Relaxed structures: 6H SiC(10-10) on Pbam PbZrO3(011)

2 cells of SiC(10-10) on 1 of PbZrO3(011), with [1-210] along [100]; the film is strained by −4.4% and −4.8% in the plane and +1.8% along its normal. The learned potential PET-MAD placed the film on the substrate, for up to three pairs of terminations. DFT then relaxed up to 6 Å on each side of the interface, with the rest of the substrate held and the rest of the film rigid, and the same atoms of each slab alone.

The strained slab of 6H SiC(10-10) alone (84 C and 84 Si atoms), relaxed in r2SCAN+rVV10:
168
Lattice="5.8805 0 0 0 14.369 0 0 0 32" pbc="T T F"
C 0.975 10.398 6.923
C 3.963 10.398 6.923
C 0.271 0.838 7.047
C 4.668 0.838 7.048
Si 1.325 8.693 7.085
Si 3.613 8.693 7.084
Si 0.906 13.546 7.212
Si 4.032 13.545 7.212
Si 2.469 11.023 7.705
C 2.469 5.654 7.793
C 5.409 5.668 7.77
C 2.469 12.915 7.83
Si 5.409 10.882 7.857
Si 2.469 3.967 8.017
Si 5.409 3.979 8.014
C 5.409 12.684 7.953
Si 0.996 6.222 8.639
Si 3.942 6.222 8.639
Si 0.931 1.413 8.717
Si 4.007 1.413 8.716
C 0.996 3.223 8.714
C 3.942 3.223 8.714
C 0.982 8.026 8.759
C 3.955 8.026 8.759
C 2.469 0.864 9.59
C 2.469 10.486 9.614
Si 5.409 8.618 9.686
Si 2.469 8.656 9.673
C 5.409 10.423 9.691
Si 2.469 13.417 9.696
Si 5.409 13.416 9.735
C 5.409 0.87 9.757
Si 0.999 3.865 10.536
Si 3.938 3.865 10.536
C 0.998 5.671 10.477
C 3.939 5.671 10.477
Si 1.005 11.01 10.596
Si 3.932 11.01 10.596
C 1.007 12.842 10.629
C 3.931 12.842 10.629
Si 2.469 1.433 11.427
C 2.469 3.25 11.429
C 5.409 3.261 11.437
Si 2.469 6.24 11.41
Si 5.409 6.232 11.418
C 2.469 8.065 11.438
Si 5.409 1.444 11.485
C 5.409 8.047 11.452
C 0.999 0.872 12.387
C 3.939 0.872 12.387
Si 0.999 8.629 12.377
Si 3.939 8.629 12.377
C 0.998 10.45 12.389
C 3.938 10.45 12.389
Si 1 13.42 12.407
Si 3.94 13.42 12.407
Si 2.468 3.841 13.213
Si 5.409 3.841 13.213
C 2.469 5.666 13.195
C 5.409 5.666 13.195
Si 2.469 11.027 13.325
Si 5.409 11.027 13.325
C 2.47 12.851 13.344
C 5.41 12.851 13.344
C 0.997 3.264 14.149
C 3.938 3.264 14.149
Si 0.999 6.235 14.133
Si 3.939 6.235 14.133
Si 0.999 1.444 14.162
Si 3.939 1.444 14.162
C 0.998 8.056 14.152
C 3.939 8.056 14.152
C 2.469 0.872 15.096
C 5.409 0.872 15.096
Si 2.469 8.629 15.087
Si 5.409 8.629 15.087
C 2.468 10.45 15.099
C 5.409 10.45 15.099
Si 2.47 13.42 15.116
Si 5.41 13.42 15.116
Si 0.998 3.841 15.923
Si 3.938 3.841 15.923
C 0.999 5.666 15.905
C 3.939 5.666 15.905
Si 0.998 11.027 16.034
Si 3.939 11.027 16.034
C 0.999 12.851 16.053
C 3.94 12.851 16.053
Si 2.469 6.235 16.842
Si 5.409 6.235 16.842
Si 2.469 1.444 16.871
Si 5.409 1.444 16.871
C 2.468 3.264 16.858
C 5.408 3.264 16.858
C 2.469 8.056 16.862
C 5.409 8.056 16.862
C 0.999 0.872 17.806
C 3.939 0.872 17.806
Si 0.999 8.629 17.796
Si 3.939 8.629 17.796
C 0.998 10.45 17.808
C 3.938 10.45 17.808
Si 1 13.42 17.825
Si 3.94 13.42 17.825
Si 2.468 3.841 18.632
Si 5.409 3.841 18.632
C 2.469 5.666 18.614
C 5.409 5.666 18.614
Si 2.469 11.027 18.743
Si 5.409 11.027 18.743
C 2.47 12.851 18.762
C 5.41 12.851 18.762
Si 0.999 1.444 19.58
Si 3.939 1.444 19.58
C 0.997 3.264 19.568
C 3.938 3.264 19.568
Si 0.999 6.235 19.551
Si 3.939 6.235 19.551
C 0.998 8.056 19.571
C 3.939 8.056 19.571
C 2.469 0.88 20.512
C 5.409 0.88 20.512
Si 2.468 8.621 20.509
Si 5.409 8.621 20.509
C 2.467 10.44 20.513
C 5.407 10.44 20.513
Si 2.469 13.425 20.548
Si 5.409 13.425 20.548
C 0.998 5.657 21.318
C 3.938 5.657 21.318
Si 0.998 3.826 21.354
Si 3.938 3.826 21.354
Si 0.997 11.052 21.421
Si 3.938 11.052 21.421
C 0.998 12.859 21.471
C 3.938 12.859 21.471
Si 2.468 6.231 22.236
Si 5.408 6.231 22.236
Si 2.469 1.455 22.297
Si 5.409 1.455 22.297
C 2.467 3.275 22.283
C 5.407 3.275 22.283
C 2.466 8.05 22.278
C 5.407 8.05 22.278
C 0.998 0.858 23.2
C 3.939 0.858 23.2
C 0.997 10.408 23.213
C 3.937 10.408 23.213
Si 0.996 8.595 23.259
Si 3.937 8.595 23.259
Si 0.998 13.423 23.324
Si 3.939 13.423 23.324
Si 2.467 11.144 23.936
Si 5.407 11.144 23.936
C 2.469 5.634 24.057
C 5.41 5.634 24.057
C 2.469 12.834 24.147
C 5.409 12.834 24.147
Si 2.469 3.774 24.154
Si 5.409 3.774 24.154
Si 1 6.417 24.751
Si 3.94 6.417 24.751
C 0.998 3.184 24.945
C 3.938 3.184 24.945
Si 0.987 1.408 25.015
Si 3.927 1.408 25.015
C 1.001 8.141 25.044
C 3.941 8.141 25.044
